Relaxed structures from a DFT study of a Si dangling bond (backed by three Si, a model of the Pb1 centre) near the interface of Si4O5N2 on Si(001)

They can include metastable forms and reference structures, such as a clean host or a free molecule. Learned potentials proposed many of the starting structures, and made any amorphous part.

A reaction's end (H6N22O54Si154), relaxed in r2SCAN:
236
Lattice="11.5491 0 0 0 11.5491 0 -0.5436 -0.5228 28.8671" pbc="T T T"
O 10.842 7.366 0.151
O 0.388 11.348 0.293
O 3.307 11.319 0.316
Si 10.297 11.405 0.501
Si 9.28 3.846 0.602
O 5.147 6.005 0.583
Si 4.486 7.497 0.642
Si 4.945 11.237 0.635
Si 2.215 3.53 0.711
Si 2.174 7.45 0.743
Si 5.211 3.279 0.84
Si 9.405 7.455 1.032
Si 1.845 11.279 1.118
Si 9.558 1.776 1.815
O 5.491 8.04 1.827
Si 5.474 5.239 2.036
Si 9.528 9.58 1.98
Si 5.488 1.442 2.137
Si 1.853 5.523 2.052
Si 1.844 1.761 2.237
Si 1.817 9.256 2.226
Si 9.386 5.515 2.253
Si 5.501 9.623 2.283
Si 7.581 1.701 3.269
Si 11.36 1.832 3.411
Si 11.438 5.533 3.423
Si 7.388 5.59 3.427
Si 7.584 9.631 3.391
Si 3.669 5.522 3.532
Si 11.378 9.41 3.459
Si 3.7 1.695 3.638
Si 3.623 9.517 3.686
Si 7.498 3.63 4.739
Si 7.493 7.593 4.713
Si 11.36 7.478 4.799
Si 11.373 11.401 4.753
Si 7.572 11.458 4.82
Si 3.719 3.65 4.931
Si 11.383 3.679 4.855
Si 3.693 7.491 4.865
Si 3.626 11.393 5.021
Si 9.413 7.512 6.129
Si 5.654 3.637 6.232
Si 1.753 3.66 6.234
Si 9.421 3.676 6.161
Si 1.735 7.512 6.183
Si 5.63 7.538 6.184
Si 1.665 11.412 6.242
Si 5.64 11.394 6.21
Si 9.484 11.408 6.172
Si 9.421 5.609 7.535
Si 1.707 9.455 7.53
Si 9.446 9.456 7.506
Si 5.627 1.73 7.596
Si 1.724 1.757 7.606
Si 9.46 1.761 7.558
Si 1.743 5.608 7.574
Si 5.647 5.605 7.55
Si 5.616 9.46 7.553
Si 3.678 1.734 8.919
Si 7.542 1.729 8.938
Si 3.696 5.616 8.914
Si 7.534 5.613 8.945
Si 11.354 5.614 8.924
Si 3.646 9.48 8.869
Si 7.539 9.471 8.908
Si 11.358 9.468 8.902
Si 11.365 1.759 8.954
Si -0.174 -0.177 10.311
Si 3.659 -0.184 10.284
Si 7.529 -0.18 10.323
Si -0.176 3.678 10.291
Si 3.684 3.661 10.258
Si 7.523 3.66 10.268
Si -0.173 7.571 10.271
Si 3.66 7.581 10.253
Si 7.533 7.566 10.279
Si 1.77 3.647 11.634
Si 9.436 3.631 11.615
Si 5.599 3.672 11.626
Si 5.583 7.649 11.608
Si 9.464 7.595 11.63
Si 1.764 -0.182 11.688
Si 5.566 -0.172 11.662
Si 9.459 -0.169 11.686
Si 1.748 7.549 11.655
Si 9.481 5.602 12.842
Si 5.538 5.684 12.847
Si 5.563 1.748 13.018
Si 1.755 5.576 12.962
Si 1.746 1.746 13.06
Si 9.444 1.75 13.058
Si 1.804 9.453 13.081
Si 5.616 9.513 13.112
Si 9.451 9.483 13.079
Si 7.516 5.767 14.044
Si -0.213 5.433 14.252
Si 3.693 5.666 14.31
Si -0.183 1.705 14.444
Si 7.48 1.719 14.385
Si 3.673 1.806 14.44
Si -0.151 9.414 14.403
Si 3.713 9.454 14.53
Si 7.557 9.619 14.517
Si 7.328 3.854 15.292
Si -0.124 7.359 15.532
Si 7.528 7.543 15.592
Si -0.182 -0.24 15.815
Si 3.736 -0.105 15.824
Si -0.264 3.61 15.84
Si 3.611 3.803 15.752
Si 3.731 7.469 15.876
Si 7.622 -0.019 16.063
Si 9.068 3.859 16.753
Si 5.622 4.442 16.805
Si 9.487 7.085 16.778
Si 5.776 6.796 16.948
Si 1.683 6.88 16.938
Si 1.748 0.169 17.035
H 1.733 1.667 17.057
Si 1.702 4.371 17.07
Si 5.581 -0.043 17.32
N 9.286 5.43 17.418
Si 9.683 -0.036 17.48
O 8.305 2.763 17.791
O 1.367 7.844 18.244
O 5.358 10.11 18.223
N 5.655 1.341 18.444
O 6.039 3.954 18.356
N 9.773 7.637 18.422
O 10.243 1.129 18.533
O 6.274 6.977 18.511
O 9.482 10.242 18.475
Si 6.902 2.602 18.616
O 1.979 3.713 18.56
Si 9.697 6.008 18.95
Si 1.842 -0.054 19.373
Si 9.388 8.94 19.428
O 11.125 5.44 19.471
N 3.558 -0.101 19.633
O 3.407 8.67 19.582
Si 4.423 9.94 19.564
Si 1.798 8.376 19.702
Si 4.541 1.321 19.803
Si 7.13 7.067 19.885
Si 10.864 1.333 20.037
N 1.043 1.489 19.965
Si 1.923 3.039 20.037
N 7.796 8.668 20.015
O 7.407 2.328 20.123
N 8.477 5.927 20.126
N 1.18 9.993 20.08
N 3.487 2.53 20.578
O 1.347 7.101 20.696
O 7.558 -0.296 20.808
Si 0.442 5.697 20.825
O 10.363 9.034 20.781
O 5.41 9.706 20.825
O 10.584 0.004 20.906
O 10.152 2.514 20.906
H 6.142 6.842 20.942
O 1.319 4.292 20.985
Si 7.015 9.75 21.069
Si 7.051 1.189 21.244
Si -0.117 10.212 21.192
N 5.371 1.164 21.359
Si 9.001 5.649 21.729
N 10.739 5.865 22.037
H 2.902 0.542 22.104
Si 3.885 1.628 22.084
O 8.613 4.163 22.236
Si 9.252 2.683 22.268
O 8.008 1.65 22.466
O 8.099 6.7 22.571
O 7.322 9.283 22.605
O 0.506 10.436 22.691
Si 7.228 7.832 23.317
O 5.641 7.441 23.372
O 10.175 2.487 23.578
O 3.958 2.073 23.654
Si 10.94 6.187 23.714
H 0.998 4.536 23.882
O 10.836 7.777 24.041
Si 1.003 10.953 24.173
H 7.049 4.409 24.306
N 0.808 5.421 24.34
O 3.229 8.127 24.327
O 2.52 -0.035 24.37
O 9.643 5.57 24.483
O 0.082 0.636 24.675
Si 4.703 7.531 24.689
Si 3.587 1.07 24.923
N 7.838 7.772 24.92
Si 10.486 1.73 24.967
N 7.084 4.971 25.146
N 0.877 9.537 25.126
Si 8.352 6.106 25.31
Si 10.903 8.807 25.302
O 4.91 0.295 25.437
O 4.57 6.037 25.361
O 9.788 9.967 25.383
Si 2.201 8.557 25.528
O 9.226 0.972 25.643
N 5.376 8.624 25.831
Si 1.4 5.581 25.931
O 10.977 2.907 25.982
Si 7.055 8.849 26.039
N 7.272 10.571 26.019
O 3.009 1.983 26.128
Si 5.707 5.149 26.152
O 1.773 7.117 26.157
Si 8.899 11.043 26.24
O 2.466 4.49 26.43
Si 5.927 -0.072 26.668
O 10.846 7.951 26.673
O 2.965 9.392 26.66
N 5.09 3.677 26.793
N 8.843 6.148 26.938
Si 3.403 3.289 27.043
N 0.089 5.334 27.176
Si 4.455 9.095 27.197
O 6.495 1.308 27.303
Si -0.396 3.599 27.418
O 6.271 6.043 27.392
Si 10.375 6.616 27.431
O 7.463 8.382 27.548
O 9.23 10.995 27.826
Si 6.083 2.762 27.936
N 5.107 10.538 27.888
Si 7.586 6.794 27.961
H 0.685 5.672 28.052
O 0.746 2.837 28.22
O 4.383 7.883 28.235
O 9.9 3.643 28.376
O 7.45 3.457 28.456
N 3.197 2.97 28.744

A reaction's end (H6N22O54Si154), relaxed in HSE06:
236
Lattice="11.5491 0 0 0 11.5491 0 -0.5436 -0.5228 28.8671" pbc="T T T"
O 10.847 7.35 0.15
O 0.384 11.349 0.322
O 3.302 11.316 0.336
Si 10.297 11.404 0.525
Si 9.28 3.831 0.608
O 5.138 6.015 0.605
Si 4.937 11.235 0.644
Si 2.216 3.541 0.722
Si 4.482 7.507 0.671
Si 5.194 3.288 0.847
Si 2.169 7.472 0.759
Si 9.412 7.451 1.03
Si 1.843 11.283 1.139
Si 9.561 1.773 1.838
O 5.491 8.044 1.852
Si 5.466 5.246 2.049
Si 9.535 9.574 1.992
Si 5.482 1.447 2.141
Si 1.858 5.538 2.063
Si 1.848 1.769 2.248
Si 9.391 5.511 2.252
Si 1.821 9.263 2.254
Si 5.5 9.626 2.298
Si 7.577 1.702 3.276
Si 11.364 1.837 3.425
Si 11.441 5.535 3.429
Si 7.391 5.588 3.43
Si 7.588 9.631 3.398
Si 3.666 5.529 3.547
Si 11.379 9.413 3.476
Si 3.703 1.7 3.65
Si 3.627 9.525 3.705
Si 7.499 3.63 4.745
Si 7.496 7.593 4.716
Si 11.361 7.478 4.808
Si 11.375 11.406 4.763
Si 7.574 11.46 4.825
Si 3.721 3.655 4.941
Si 11.385 3.685 4.864
Si 3.694 7.497 4.877
Si 3.63 11.402 5.036
Si 9.413 7.514 6.134
Si 5.656 3.641 6.239
Si 1.754 3.664 6.241
Si 9.421 3.679 6.165
Si 1.735 7.515 6.19
Si 5.634 7.54 6.189
Si 1.666 11.416 6.25
Si 5.645 11.397 6.217
Si 9.485 11.413 6.178
Si 9.421 5.612 7.539
Si 1.708 9.458 7.534
Si 9.447 9.459 7.508
Si 5.63 1.733 7.601
Si 1.724 1.761 7.611
Si 9.461 1.764 7.562
Si 1.745 5.611 7.58
Si 5.649 5.609 7.555
Si 5.619 9.462 7.557
Si 3.68 1.736 8.92
Si 7.545 1.732 8.941
Si 3.699 5.62 8.916
Si 7.536 5.617 8.948
Si 11.355 5.617 8.926
Si 3.648 9.483 8.87
Si 7.542 9.475 8.91
Si 11.359 9.472 8.903
Si 11.366 1.762 8.957
Si -0.173 -0.175 10.312
Si 3.661 -0.182 10.284
Si 7.531 -0.178 10.324
Si -0.174 3.682 10.291
Si 3.686 3.663 10.257
Si 7.526 3.663 10.267
Si -0.172 7.575 10.27
Si 3.661 7.585 10.252
Si 7.536 7.569 10.28
Si 9.438 3.634 11.613
Si 1.772 3.65 11.631
Si 5.602 3.672 11.621
Si 9.466 7.599 11.628
Si 5.585 7.653 11.605
Si 1.765 -0.179 11.687
Si 5.568 -0.171 11.66
Si 9.461 -0.166 11.685
Si 1.749 7.553 11.652
Si 9.485 5.606 12.836
Si 5.539 5.685 12.836
Si 5.566 1.75 13.013
Si 1.758 5.581 12.957
Si 1.748 1.75 13.055
Si 9.446 1.754 13.053
Si 1.805 9.455 13.079
Si 5.618 9.515 13.109
Si 9.452 9.486 13.077
Si 7.517 5.77 14.029
Si -0.21 5.438 14.245
Si 3.698 5.666 14.299
Si -0.181 1.711 14.437
Si 7.483 1.721 14.378
Si 3.676 1.808 14.431
Si -0.15 9.417 14.401
Si 3.715 9.454 14.524
Si 7.557 9.621 14.514
Si 7.332 3.859 15.279
Si -0.121 7.361 15.529
Si 7.532 7.539 15.578
Si 3.614 3.805 15.739
Si -0.183 -0.232 15.805
Si 3.734 -0.103 15.813
Si -0.263 3.617 15.83
Si 3.74 7.464 15.862
Si 7.619 -0.014 16.056
Si 9.067 3.863 16.745
Si 5.624 4.444 16.788
Si 9.486 7.078 16.768
Si 5.785 6.793 16.939
Si 1.693 6.875 16.923
Si 1.747 0.187 17.02
H 1.732 1.687 17.021
Si 1.706 4.372 17.055
Si 5.574 -0.036 17.313
N 9.29 5.429 17.418
Si 9.681 -0.032 17.471
O 8.296 2.76 17.769
O 1.394 7.832 18.235
O 5.351 10.122 18.216
O 6.035 3.949 18.335
N 5.646 1.348 18.431
N 9.759 7.64 18.408
O 10.238 1.124 18.533
O 1.977 3.718 18.547
O 6.288 6.981 18.498
O 9.478 10.241 18.454
Si 6.897 2.6 18.598
Si 9.694 6.018 18.948
Si 1.843 -0.044 19.357
Si 9.386 8.947 19.414
O 11.12 5.459 19.474
N 3.556 -0.092 19.621
O 3.415 8.679 19.582
Si 4.422 9.953 19.559
Si 1.81 8.377 19.69
Si 4.537 1.33 19.791
N 1.043 1.496 19.948
Si 7.135 7.08 19.875
Si 10.867 1.328 20.031
Si 1.92 3.047 20.023
N 7.8 8.68 20.011
O 7.405 2.321 20.102
N 8.479 5.942 20.127
N 1.188 9.996 20.057
N 3.479 2.533 20.569
O 1.351 7.11 20.687
O 7.555 -0.293 20.825
Si 0.443 5.711 20.82
O 10.374 9.038 20.755
O 5.411 9.719 20.815
O 10.604 0 20.899
O 10.153 2.495 20.913
H 6.142 6.858 20.93
O 1.316 4.302 20.967
Si 7.012 9.753 21.068
Si 7.044 1.197 21.232
Si -0.102 10.206 21.175
N 5.366 1.177 21.34
Si 9.005 5.658 21.727
N 10.743 5.881 22.036
H 2.902 0.539 22.092
Si 3.88 1.628 22.071
O 8.633 4.167 22.223
Si 9.248 2.68 22.266
O 7.989 1.669 22.455
O 8.089 6.695 22.572
O 7.309 9.272 22.6
O 0.522 10.416 22.675
Si 7.217 7.826 23.316
O 5.633 7.437 23.378
O 3.962 2.062 23.643
O 10.152 2.47 23.586
Si 10.934 6.191 23.715
H 0.985 4.533 23.876
O 10.832 7.775 24.055
Si 1.005 10.939 24.158
H 7.05 4.404 24.319
N 0.792 5.411 24.342
O 3.232 8.114 24.337
O 2.512 -0.028 24.36
O 9.634 5.576 24.475
O 0.066 0.61 24.648
Si 4.705 7.524 24.7
Si 3.589 1.066 24.914
N 7.824 7.77 24.919
Si 10.481 1.704 24.964
N 0.882 9.528 25.12
N 7.086 4.969 25.154
Si 8.348 6.111 25.307
Si 10.909 8.8 25.316
O 4.902 0.281 25.436
O 4.581 6.033 25.371
O 9.786 9.948 25.423
Si 2.2 8.541 25.532
O 9.231 0.949 25.656
N 5.371 8.618 25.843
Si 1.394 5.566 25.927
O 10.989 2.87 25.983
Si 7.048 8.845 26.045
N 7.267 10.566 26.037
O 3.025 1.985 26.12
Si 5.714 5.147 26.163
O 1.768 7.099 26.151
Si 8.896 11.03 26.267
O 2.461 4.479 26.423
Si 5.913 -0.08 26.673
O 10.868 7.936 26.679
O 2.958 9.366 26.671
N 5.091 3.679 26.804
N 8.85 6.154 26.931
Si 3.405 3.287 27.042
N 0.082 5.308 27.174
Si 4.449 9.086 27.211
O 6.467 1.303 27.309
Si -0.406 3.57 27.415
O 6.284 6.033 27.404
Si 10.382 6.608 27.433
O 7.464 8.375 27.548
Si 6.07 2.755 27.948
N 5.093 10.534 27.894
O 9.224 10.996 27.852
H 0.662 5.602 28.037
Si 7.597 6.792 27.959
O 0.731 2.84 28.244
O 4.386 7.89 28.263
O 9.876 3.608 28.35
O 7.435 3.429 28.489
N 3.188 2.976 28.743
